Relaxed structures from a DFT study of Be on In's site at the In core of the 90° Shockley partial in InP (F-43m)

They can include metastable forms and reference structures, such as a clean host or a free molecule. Learned potentials proposed many of the starting structures, and made any amorphous part.

The defect in the dipole's cell (BeIn287P288, net moment 1 μB), relaxed in r2SCAN:
576
Lattice="20.4103 -20.5032 0.021 22.9027 20.5032 -0.0398 0 0 16.707" pbc="T T T"
P 11.418 -10.663 0.023
P 21.14 -7.26 0.005
P 28.307 -7.276 0.002
In 8.954 -6.369 0.019
In 23.551 -6.399 0.001
In 30.704 -6.436 0.024
P 30.782 -3.866 0.011
P 37.691 -3.933 -0.001
P 8.869 -3.814 0.02
P 23.695 -3.836 -0.001
In 3.972 -2.97 0.005
In 18.93 -2.98 -0.001
In 26.103 -2.963 -0.008
P 3.578 -0.428 0.034
P 36.883 2.942 -0.008
P 22.06 2.994 -0.008
In 17.362 3.911 -0.003
In 24.478 3.868 -0.011
P 24.595 6.424 -0.004
P 31.883 6.364 0.039
P 17.44 6.453 0.006
In 19.828 7.289 -0.002
In 27.016 7.27 0.001
In 34.308 7.256 -0.007
P 12.628 9.743 -0.014
P 19.842 9.84 0.005
P 27.052 9.832 -0.005
In 15.016 10.6 0.033
In 22.236 10.7 -0.008
In 29.471 10.689 0.007
P 22.187 13.259 -0.015
P 29.442 13.253 -0.014
In 17.381 14.018 -0.003
In 24.591 14.113 -0.021
In 19.636 17.494 -0.033
In 8.231 0.561 0.075
In 31.865 3.784 0.113
P 14.998 13.157 0.088
In 14.514 0.615 0.215
In 33.184 -3.087 0.289
P 33.932 -0.614 0.903
In 12.003 0.722 1.455
P 36.006 -0.626 1.742
P 11.294 3.174 1.759
P 12.761 -3.715 1.942
In 12.676 -6.293 2.036
P 30.047 -0.496 2.008
In 25.378 0.447 1.994
In 40.86 0.453 2.029
P 4.452 2.993 2.046
In 6.838 3.897 1.971
In 13.694 3.949 2.003
In 9.112 7.212 1.961
In 23.228 17.518 2.046
P 22.86 20.066 2.028
P 17.637 -17.5 2.085
In 20.052 -16.644 2.087
P 19.921 -14.09 2.089
P 27.1 -14.06 2.06
In 15.034 -13.259 2.097
In 22.332 -13.24 2.084
P 15.038 -10.678 2.094
P 22.292 -10.682 2.086
P 29.461 -10.732 2.059
In 31.855 -9.913 2.081
In 10.216 -9.759 2.117
In 17.468 -9.818 2.095
In 24.694 -9.824 2.084
P 31.844 -7.37 2.091
P 17.518 -7.25 2.101
P 24.724 -7.267 2.087
P 10.235 -7.173 2.105
In 19.947 -6.4 2.094
In 27.126 -6.429 2.085
P 27.228 -3.867 2.078
P 5.233 -3.804 2.103
P 20.098 -3.839 2.101
In 36.513 -3.141 2.102
In 22.523 -2.965 2.083
In 29.623 -3.04 2.095
In 7.654 -2.89 2.127
In 15.286 -2.919 2.063
P 15.889 -0.432 2.12
P 22.935 -0.423 2.061
In 4.797 0.448 2.121
In 18.262 0.433 2.109
P 18.493 2.988 2.083
P 25.701 2.995 2.065
In 35.547 3.726 2.08
In 28.157 3.827 2.075
In 20.886 3.858 2.087
P 35.51 6.324 2.069
P 21.001 6.416 2.088
P 28.241 6.396 2.083
P 13.834 6.481 2.074
In 30.675 7.244 2.132
In 16.232 7.264 2.091
In 23.401 7.284 2.087
P 16.242 9.81 2.115
P 23.436 9.845 2.083
P 30.706 9.826 2.096
In 18.629 10.665 2.093
In 25.846 10.704 2.082
P 18.585 13.219 2.094
P 25.815 13.267 2.071
In 20.97 14.091 2.075
In 28.231 14.137 2.077
P 20.841 16.648 2.056
In 34.223 -6.545 2.221
P 7.25 -0.351 2.232
P 33.034 2.888 2.251
P 34.166 -4.004 2.409
In 32.35 0.418 2.651
P 12.293 -0.373 3.819
P 39.575 -0.43 4.05
In 28.824 0.43 4.041
In 37.092 0.432 3.99
In 10.293 3.922 3.996
In 28.268 -9.9 4.147
In 11.635 -2.844 4.08
P 26.438 -0.438 4.134
In 1.14 0.442 4.141
P 14.871 2.988 4.082
P 36.857 2.977 4.148
P 7.887 3.115 4.125
In 17.268 3.835 4.147
In 39.299 3.846 4.127
P 10.257 6.47 4.104
P 24.44 16.654 4.139
In 19.64 17.532 4.132
P 21.255 -17.51 4.17
In 23.665 -16.655 4.157
P 16.281 -14.096 4.18
P 23.52 -14.103 4.171
In 25.918 -13.253 4.158
In 18.706 -13.242 4.176
P 11.423 -10.674 4.196
P 18.681 -10.681 4.178
P 25.862 -10.701 4.17
In 13.837 -9.76 4.175
In 21.098 -9.829 4.176
P 28.255 -7.35 4.168
P 21.142 -7.268 4.178
P 13.863 -7.176 4.157
In 30.662 -6.598 4.184
In 16.315 -6.358 4.187
In 23.549 -6.403 4.173
In 9.031 -6.225 4.191
P 30.642 -4.072 4.166
P 37.705 -3.898 4.203
P 16.432 -3.794 4.197
P 23.686 -3.845 4.171
P 9.065 -3.617 4.19
In 3.941 -2.983 4.178
In 18.899 -2.959 4.184
In 26.092 -2.988 4.164
P 3.543 -0.441 4.157
P 19.346 -0.427 4.24
In 14.691 0.421 4.189
In 21.779 0.44 4.182
P 22.076 2.991 4.17
P 29.352 2.951 4.186
In 24.495 3.858 4.159
P 17.399 6.392 4.178
P 24.612 6.422 4.167
P 31.879 6.356 4.244
In 34.311 7.241 4.165
In 12.647 7.283 4.16
In 19.793 7.251 4.173
In 27.031 7.284 4.168
P 12.64 9.826 4.172
P 19.824 9.809 4.176
P 27.079 9.854 4.165
In 15.046 10.614 4.21
In 22.218 10.68 4.171
In 29.501 10.738 4.175
P 22.174 13.239 4.163
P 29.511 13.32 4.157
In 17.392 14.047 4.188
In 24.575 14.098 4.156
In 31.848 3.776 4.334
P 15.026 13.155 4.265
In 8.351 0.602 4.376
In 32.927 -3.125 4.489
P 32.251 -0.633 5.129
In 10.835 0.607 5.642
P 30.172 -0.631 5.95
P 36.127 -0.495 6.136
In 40.825 0.44 6.144
P 11.415 3.059 6.128
In 29.584 -3.128 6.239
P 4.393 2.99 6.248
P 18.454 2.986 6.245
In 20.865 3.843 6.248
In 6.77 3.895 6.235
In 13.807 3.858 6.209
In 28.12 3.857 6.248
P 13.832 6.416 6.234
In 9.077 7.271 6.2
P 25.801 13.245 6.242
In 20.971 14.098 6.248
In 28.215 14.107 6.238
P 20.835 16.659 6.224
In 23.224 17.528 6.223
P 22.856 20.08 6.186
P 17.615 -17.509 6.258
In 20.039 -16.656 6.257
P 19.912 -14.099 6.267
P 27.089 -14.061 6.269
In 22.324 -13.251 6.262
In 15.077 -13.213 6.27
P 22.286 -10.691 6.266
P 29.454 -10.684 6.255
P 15.055 -10.645 6.262
In 31.856 -9.878 6.283
In 10.217 -9.759 6.28
In 17.485 -9.807 6.266
In 24.688 -9.834 6.257
P 24.712 -7.278 6.264
P 31.846 -7.335 6.299
P 10.232 -7.17 6.275
P 17.531 -7.247 6.262
In 27.118 -6.463 6.259
In 19.957 -6.399 6.266
In 12.669 -6.28 6.262
P 27.193 -3.905 6.261
P 5.202 -3.843 6.257
P 20.103 -3.842 6.263
P 12.733 -3.692 6.263
In 22.528 -2.974 6.263
In 36.508 -3.045 6.276
In 7.612 -2.918 6.256
In 15.242 -2.899 6.302
P 6.982 -0.434 6.3
P 22.937 -0.433 6.272
In 4.62 0.435 6.283
In 18.099 0.441 6.312
In 25.347 0.459 6.253
P 25.679 3.005 6.26
In 35.644 3.85 6.279
P 20.992 6.403 6.259
P 28.23 6.418 6.265
P 35.561 6.411 6.255
In 16.223 7.248 6.268
In 23.395 7.268 6.253
In 30.661 7.27 6.308
P 16.24 9.798 6.297
P 23.43 9.829 6.256
P 30.701 9.845 6.27
In 18.631 10.651 6.265
In 25.841 10.684 6.252
P 18.593 13.204 6.266
In 34.236 -6.528 6.367
P 15.632 -0.362 6.418
P 33.222 2.945 6.432
P 34.192 -3.982 6.486
In 33.845 0.467 6.82
P 10.569 -0.422 8.018
In 29.124 0.436 8.194
In 37.365 0.41 8.17
In 10.296 3.911 8.249
In 25.908 -13.206 8.345
In 28.286 -9.826 8.343
P 13.887 -7.204 8.335
In 26.106 -2.969 8.346
In 11.272 -2.885 8.262
P 26.638 -0.436 8.264
P 39.753 -0.446 8.279
In 21.741 0.445 8.34
P 36.888 2.944 8.346
P 7.941 2.986 8.306
P 22.045 2.994 8.348
P 29.388 2.979 8.313
P 14.984 3.113 8.332
In 17.361 3.904 8.349
In 24.468 3.865 8.344
In 39.306 3.86 8.323
P 24.591 6.421 8.35
P 10.256 6.453 8.293
In 12.659 7.255 8.319
In 34.308 7.259 8.346
P 12.649 9.797 8.337
P 27.051 9.83 8.348
In 22.233 10.696 8.344
P 22.182 13.255 8.338
P 29.441 13.251 8.336
In 17.392 14.03 8.35
In 24.586 14.108 8.331
P 24.455 16.665 8.312
In 19.641 17.5 8.322
P 21.231 -17.515 8.355
In 23.63 -16.652 8.354
P 16.287 -14.084 8.361
P 23.52 -14.095 8.355
In 18.711 -13.234 8.359
P 11.418 -10.658 8.375
P 18.682 -10.672 8.358
P 25.88 -10.656 8.35
In 13.842 -9.78 8.355
In 21.1 -9.823 8.355
P 21.143 -7.261 8.358
P 28.307 -7.27 8.355
In 8.952 -6.361 8.366
In 16.333 -6.383 8.354
In 23.554 -6.4 8.355
In 30.705 -6.432 8.376
P 30.783 -3.864 8.364
P 37.695 -3.923 8.353
P 8.856 -3.805 8.36
P 16.475 -3.828 8.352
P 23.697 -3.838 8.352
In 3.964 -2.978 8.352
In 18.924 -2.977 8.357
P 3.534 -0.439 8.407
P 19.328 -0.439 8.362
In 1.11 0.434 8.351
In 8.184 0.418 8.356
P 17.435 6.447 8.358
P 31.884 6.365 8.392
In 19.825 7.284 8.35
In 27.013 7.267 8.355
P 19.839 9.836 8.357
In 15.042 10.63 8.385
In 29.47 10.688 8.36
P 15.007 13.18 8.442
In 31.866 3.785 8.467
In 33.185 -3.085 8.642
In 14.534 0.604 8.56
P 33.935 -0.611 9.255
In 12.028 0.652 9.796
P 36.008 -0.623 10.095
P 12.737 -3.679 10.307
In 25.379 0.445 10.347
P 17.641 -17.498 10.444
P 19.922 -14.09 10.446
P 27.095 -14.066 10.422
In 15.034 -13.258 10.449
In 22.332 -13.24 10.445
P 15.038 -10.677 10.445
P 22.294 -10.683 10.442
P 29.454 -10.683 10.431
In 31.862 -9.9 10.442
In 17.469 -9.818 10.447
In 24.697 -9.825 10.444
P 31.846 -7.36 10.447
P 24.726 -7.268 10.442
In 19.948 -6.401 10.446
In 27.13 -6.435 10.446
In 12.668 -6.268 10.395
P 27.231 -3.872 10.434
In 22.524 -2.966 10.436
In 29.624 -3.041 10.45
In 15.273 -2.924 10.423
P 30.049 -0.497 10.361
P 22.935 -0.424 10.415
In 40.856 0.455 10.394
P 4.412 2.984 10.421
P 25.699 2.994 10.416
P 11.411 3.079 10.375
In 35.549 3.727 10.432
In 28.156 3.827 10.427
In 6.78 3.892 10.373
In 20.87 3.855 10.446
In 13.779 3.963 10.398
P 35.511 6.325 10.421
P 20.994 6.413 10.443
P 28.24 6.395 10.436
P 13.839 6.492 10.433
In 9.078 7.277 10.385
In 16.244 7.271 10.448
In 23.396 7.281 10.44
P 23.432 9.841 10.437
P 30.706 9.827 10.449
In 18.635 10.667 10.448
In 25.842 10.699 10.435
P 18.587 13.221 10.448
P 25.81 13.262 10.424
In 20.972 14.092 10.43
In 28.226 14.127 10.427
P 20.842 16.649 10.411
In 23.229 17.518 10.402
P 22.854 20.066 10.403
In 20.057 -16.643 10.452
In 10.216 -9.756 10.469
P 17.519 -7.25 10.453
P 10.232 -7.167 10.455
P 5.221 -3.815 10.454
P 20.099 -3.84 10.452
In 36.515 -3.137 10.456
In 7.646 -2.931 10.486
P 15.85 -0.429 10.507
In 4.773 0.44 10.469
In 18.238 0.435 10.484
P 18.469 2.991 10.453
In 30.675 7.244 10.485
P 16.246 9.816 10.469
In 34.225 -6.538 10.577
P 7.237 -0.388 10.573
P 33.035 2.888 10.604
P 34.167 -3.997 10.764
In 32.352 0.419 11.005
P 12.154 -0.337 12.249
In 37.087 0.432 12.346
P 39.569 -0.431 12.409
In 28.827 0.429 12.393
P 21.265 -17.509 12.539
P 16.28 -14.097 12.532
P 23.522 -14.102 12.533
In 25.921 -13.256 12.533
In 18.704 -13.242 12.531
P 11.422 -10.674 12.547
P 18.681 -10.682 12.53
P 25.864 -10.704 12.53
In 28.27 -9.902 12.542
In 13.836 -9.76 12.525
In 21.097 -9.829 12.529
P 28.256 -7.352 12.536
P 21.143 -7.27 12.529
P 13.862 -7.173 12.505
In 30.662 -6.599 12.545
In 16.316 -6.36 12.539
In 23.55 -6.403 12.527
In 9.028 -6.244 12.549
P 30.642 -4.073 12.523
P 16.433 -3.797 12.549
P 23.688 -3.846 12.522
In 3.948 -2.986 12.537
In 18.901 -2.962 12.536
In 26.094 -2.989 12.517
In 11.604 -2.85 12.464
P 3.564 -0.44 12.53
P 26.442 -0.439 12.485
In 1.152 0.443 12.507
In 21.777 0.44 12.534
P 14.853 2.998 12.507
P 22.075 2.991 12.521
P 29.353 2.95 12.538
P 36.855 2.977 12.502
P 7.92 3.138 12.504
In 17.262 3.835 12.537
In 39.297 3.846 12.482
In 24.494 3.858 12.51
In 10.323 3.961 12.533
P 17.395 6.393 12.539
P 24.611 6.422 12.52
P 10.261 6.495 12.482
In 34.31 7.242 12.517
In 12.657 7.295 12.529
In 19.791 7.25 12.531
In 27.03 7.283 12.521
P 12.642 9.835 12.53
P 19.823 9.808 12.533
P 27.077 9.853 12.519
In 22.218 10.68 12.526
In 29.499 10.734 12.529
P 22.175 13.24 12.518
P 29.506 13.317 12.511
In 17.393 14.048 12.543
In 24.577 14.099 12.511
P 24.445 16.656 12.495
In 19.64 17.532 12.487
In 23.674 -16.652 12.551
P 37.705 -3.898 12.558
P 9.053 -3.636 12.552
P 19.344 -0.429 12.597
In 14.63 0.436 12.565
P 31.879 6.356 12.597
In 15.049 10.618 12.566
P 15.027 13.158 12.619
In 8.281 0.636 12.68
In 31.848 3.776 12.686
In 32.926 -3.126 12.845
P 32.251 -0.634 13.483
In 10.992 0.747 14.23
P 30.172 -0.631 14.304
P 36.122 -0.499 14.49
In 40.825 0.439 14.499
P 22.859 20.078 14.542
P 17.613 -17.51 14.613
In 20.036 -16.656 14.617
P 19.91 -14.099 14.621
P 27.107 -14.07 14.625
In 15.075 -13.215 14.621
In 22.322 -13.248 14.621
P 22.283 -10.689 14.62
P 29.465 -10.731 14.631
P 15.054 -10.648 14.61
In 10.218 -9.765 14.635
In 17.484 -9.81 14.618
In 24.685 -9.833 14.614
P 17.533 -7.251 14.613
P 24.71 -7.277 14.618
P 10.233 -7.177 14.633
In 27.115 -6.458 14.62
In 19.958 -6.401 14.617
In 12.672 -6.293 14.615
P 27.192 -3.901 14.617
P 5.222 -3.824 14.617
P 20.107 -3.846 14.613
P 12.741 -3.705 14.616
In 29.584 -3.127 14.595
In 22.53 -2.975 14.614
In 36.505 -3.048 14.63
In 7.641 -2.918 14.631
P 22.945 -0.434 14.619
In 4.688 0.451 14.625
In 25.352 0.461 14.602
P 4.461 3.002 14.62
P 18.467 2.982 14.611
P 25.683 3.006 14.609
In 20.875 3.844 14.604
In 35.64 3.849 14.632
In 13.727 3.864 14.623
In 28.123 3.858 14.6
P 13.823 6.42 14.602
P 20.995 6.406 14.614
P 28.23 6.418 14.617
P 35.558 6.41 14.607
In 9.118 7.209 14.649
In 16.214 7.245 14.631
In 23.399 7.272 14.607
P 23.435 9.834 14.61
P 30.701 9.844 14.624
In 18.627 10.65 14.622
In 25.845 10.692 14.607
P 18.592 13.203 14.621
P 25.81 13.255 14.597
In 20.97 14.098 14.603
In 28.225 14.119 14.595
P 20.837 16.658 14.578
In 23.226 17.528 14.579
In 31.852 -9.888 14.651
P 31.844 -7.345 14.656
In 34.234 -6.534 14.724
In 15.249 -2.9 14.656
P 7.098 -0.399 14.696
In 18.086 0.439 14.663
In 6.858 3.887 14.691
In 30.662 7.27 14.661
P 16.236 9.795 14.653
P 34.19 -3.987 14.841
P 15.612 -0.36 14.772
P 33.219 2.944 14.786
P 11.273 3.205 14.775
In 33.842 0.467 15.176
P 10.553 -0.465 16.436
In 29.123 0.437 16.548
In 37.361 0.408 16.522
In 11.294 -2.923 16.625
P 39.748 -0.451 16.63
P 26.637 -0.432 16.617
P 21.243 -17.516 16.703
In 23.644 -16.656 16.708
P 16.284 -14.085 16.714
P 23.524 -14.097 16.705
In 18.707 -13.233 16.712
In 25.915 -13.208 16.696
P 18.679 -10.672 16.712
P 25.881 -10.656 16.7
In 13.845 -9.791 16.706
In 21.096 -9.821 16.709
In 28.292 -9.835 16.7
P 13.894 -7.22 16.683
In 16.337 -6.388 16.705
P 16.483 -3.834 16.7
P 19.344 -0.444 16.697
In 1.14 0.434 16.691
In 21.752 0.445 16.684
P 29.388 2.98 16.667
P 8.23 3.125 16.688
P 14.993 3.119 16.688
Be 10.276 3.936 16.657
In 39.3 3.859 16.676
P 10.258 6.16 16.658
In 12.576 7.184 16.684
P 24.463 16.671 16.666
